Relaxed crystal structures

GeSbI2 (P-3m1), relaxed in r2SCAN+rVV10:
{"group": "P-3m1", "cell": {"a": 4.186, "c": 18.72}, "sites": [["Sb", "2d", "1/3", "2/3", 0.0422], ["I", "2c", 0, 0, 0.2193], ["Ge", "2d", "2/3", "1/3", 0.3138], ["I", "2d", "1/3", "2/3", 0.4079]]}

Ge3SiI6 (P3m1), relaxed in r2SCAN+rVV10:
{"group": "P3m1", "cell": {"a": 4.146, "c": 22.912}, "sites": [["Ge", "1b", "1/3", "2/3", 0.0132], ["I", "1b", "1/3", "2/3", 0.124], ["I", "1a", 0, 0, 0.2682], ["Ge", "1c", "2/3", "1/3", 0.3459], ["I", "1b", "1/3", "2/3", 0.424], ["I", "1c", "2/3", "1/3", 0.5749], ["Ge", "1b", "1/3", "2/3", 0.6526], ["I", "1a", 0, 0, 0.7306], ["I", "1c", "2/3", "1/3", 0.8762], ["Si", "1c", "2/3", "1/3", 0.9837]]}

Ge3SbI5 (P3m1), relaxed in r2SCAN+rVV10:
{"group": "P3m1", "cell": {"a": 4.186, "c": 20.864}, "sites": [["Ge", "1b", "1/3", "2/3", 0.0274], ["I", "1b", "1/3", "2/3", 0.1487], ["I", "1a", 0, 0, 0.3059], ["Ge", "1c", "2/3", "1/3", 0.3902], ["I", "1b", "1/3", "2/3", 0.4752], ["I", "1c", "2/3", "1/3", 0.6404], ["Ge", "1b", "1/3", "2/3", 0.7247], ["I", "1a", 0, 0, 0.8097], ["Sb", "1c", "2/3", "1/3", 0.9712]]}

GeSbI2 (P3m1), relaxed in r2SCAN+rVV10:
{"group": "P3m1", "cell": {"a": 4.195, "c": 36.946}, "sites": [["Sb", "1b", "1/3", "2/3", 0.0403], ["Sb", "1c", "2/3", "1/3", 0.0831], ["I", "1a", 0, 0, 0.173], ["Ge", "1c", "2/3", "1/3", 0.2208], ["I", "1b", "1/3", "2/3", 0.2684], ["I", "1a", 0, 0, 0.3606], ["Ge", "1c", "2/3", "1/3", 0.4083], ["I", "1b", "1/3", "2/3", 0.4559], ["I", "1a", 0, 0, 0.5481], ["Ge", "1c", "2/3", "1/3", 0.5958], ["I", "1b", "1/3", "2/3", 0.6434], ["I", "1a", 0, 0, 0.7356], ["Ge", "1c", "2/3", "1/3", 0.7831], ["I", "1b", "1/3", "2/3", 0.8308], ["Sb", "1a", 0, 0, 0.9199], ["Sb", "1c", "2/3", "1/3", 0.9625]]}

GeSbI2 (P3m1), relaxed in r2SCAN:
{"group": "P3m1", "cell": {"a": 4.225, "c": 38.603}, "sites": [["Sb", "1b", "1/3", "2/3", 0.0393], ["Sb", "1c", "2/3", "1/3", 0.08], ["I", "1a", 0, 0, 0.174], ["Ge", "1c", "2/3", "1/3", 0.2197], ["I", "1b", "1/3", "2/3", 0.2652], ["I", "1a", 0, 0, 0.3609], ["Ge", "1c", "2/3", "1/3", 0.4065], ["I", "1b", "1/3", "2/3", 0.4521], ["I", "1a", 0, 0, 0.548], ["Ge", "1c", "2/3", "1/3", 0.5936], ["I", "1b", "1/3", "2/3", 0.6391], ["I", "1a", 0, 0, 0.7348], ["Ge", "1c", "2/3", "1/3", 0.7803], ["I", "1b", "1/3", "2/3", 0.826], ["Sb", "1a", 0, 0, 0.9197], ["Sb", "1c", "2/3", "1/3", 0.9603]]}

GeSbI2 (P-3m1), relaxed in r2SCAN+rVV10:
{"group": "P-3m1", "cell": {"a": 4.222, "c": 36.277}, "sites": [["Sb", "2d", "2/3", "1/3", 0.0329], ["Sb", "2c", 0, 0, 0.0756], ["I", "2d", "1/3", "2/3", 0.1665], ["Ge", "2c", 0, 0, 0.2148], ["I", "2d", "2/3", "1/3", 0.263], ["I", "2d", "1/3", "2/3", 0.3568], ["Ge", "2c", 0, 0, 0.4049], ["I", "2d", "2/3", "1/3", 0.4531]]}

GeSbI2 (R-3m), relaxed in r2SCAN+rVV10:
{"group": "R-3m", "cell": {"a": 4.225, "c": 108.501}, "sites": [["Sb", "6c", 0, 0, 0.3443], ["Sb", "6c", 0, 0, 0.0252], ["I", "6c", 0, 0, 0.7219], ["Ge", "6c", 0, 0, 0.4048], ["I", "6c", 0, 0, 0.0875], ["I", "6c", 0, 0, 0.7855], ["Ge", "6c", 0, 0, 0.4682], ["I", "6c", 0, 0, 0.151]]}
